Relaxed crystal structures

PbAu3O6 (R-3), relaxed in r2SCAN:
{"group": "R-3", "cell": {"a": 9.898, "c": 9.869}, "sites": [["Au", "18f", 0.0275, 0.3055, 0.1831], ["Pb", "3a", 0, 0, 0], ["Pb", "3b", 0, 0, 0.5], ["O", "18f", 0.156, 0.2052, 0.1448], ["O", "18f", 0.967, 0.195, 0.3587]]}

PbPd3O6 (Cmmm), relaxed in r2SCAN:
{"group": "Cmmm", "cell": {"a": 7.158, "b": 10.2, "c": 3.363}, "sites": [["Pb", "2a", 0, 0, 0], ["Pd", "2b", 0.5, 0, 0], ["Pd", "4f", 0.25, 0.25, 0.5], ["O", "4j", 0, 0.1636, 0.5], ["O", "8p", 0.2012, 0.3684, 0]]}

Y3GaO6 (R-3), relaxed in r2SCAN:
{"group": "R-3", "cell": {"a": 9.342, "c": 10.679}, "sites": [["Y", "18f", 0.0423, 0.2677, 0.2024], ["Ga", "3a", 0, 0, 0], ["Ga", "3b", 0, 0, 0.5], ["O", "18f", 0.0284, 0.2011, 0.4028], ["O", "18f", 0.0278, 0.1838, 0.8868]]}
